Relaxed surfaces of MnCN2 (R-3m)

Miller indices refer to the conventional cell with roughly a = 3.4 Å, c = 14.3 Å. A slab's termination, or an adsorbate's site, needn't be the most stable one. Unless it was free, the lattice is the bulk crystal's, which may come from another functional.

A (11-26) slab (16 C, 16 Mn and 32 N atoms), relaxed in r2SCAN:
64
Lattice="5.7583 0 0 -1.9194 11.6118 0 0 0 25.2267" pbc="T T F"
N 3.483 4.696 7.414
N -0.356 10.502 7.414
C 3.67 5.785 7.872
C -0.169 11.59 7.872
Mn 2.677 2.996 8.025
Mn -1.162 8.802 8.025
N 1.914 1.112 8.404
N 3.834 6.918 8.404
N 0.84 3.735 8.754
N 2.759 9.541 8.754
C 0.894 4.825 9.283
C 2.813 10.631 9.283
Mn 0.045 1.915 9.36
Mn 1.964 7.721 9.36
N 4.802 0.113 9.859
N 3.829 2.82 9.901
N 0.963 5.919 9.859
N -0.01 8.626 9.901
Mn 2.869 0.939 10.508
Mn -0.969 6.745 10.508
C 3.831 3.853 10.566
C -0.008 9.659 10.566
N 3.834 4.885 11.23
N -0.005 10.691 11.23
N 0.986 1.857 11.321
N 2.906 7.663 11.321
Mn 1.916 5.795 11.947
Mn 3.836 11.601 11.947
C 0.976 2.899 11.973
C 2.895 8.705 11.973
N 3.838 0.917 12.602
N 0.961 3.937 12.625
N -0.001 6.723 12.602
N 2.88 9.743 12.625
C 3.823 1.955 13.254
Mn 4.802 4.865 13.28
C -0.016 7.761 13.254
Mn 0.963 10.67 13.28
N 3.812 2.997 13.906
N -0.027 8.803 13.906
N 2.884 5.775 13.996
N -0.955 11.581 13.996
C 0.967 1.001 14.661
Mn 1.929 3.915 14.718
C 2.887 6.807 14.661
Mn 3.849 9.721 14.718
N 0.97 2.034 15.326
N 2.889 7.84 15.326
N -0.003 4.741 15.368
N 1.916 10.547 15.368
C 3.905 0.029 15.943
Mn 4.754 2.939 15.867
C 0.066 5.835 15.943
Mn 0.915 8.745 15.867
N 3.959 1.119 16.473
N 0.12 6.925 16.473
N 2.884 3.742 16.822
N -0.954 9.548 16.822
Mn 2.122 1.858 17.202
Mn 4.041 7.664 17.202
C 3.048 4.875 17.355
C -0.791 10.681 17.355
N 1.315 0.158 17.812
N 3.235 5.964 17.812
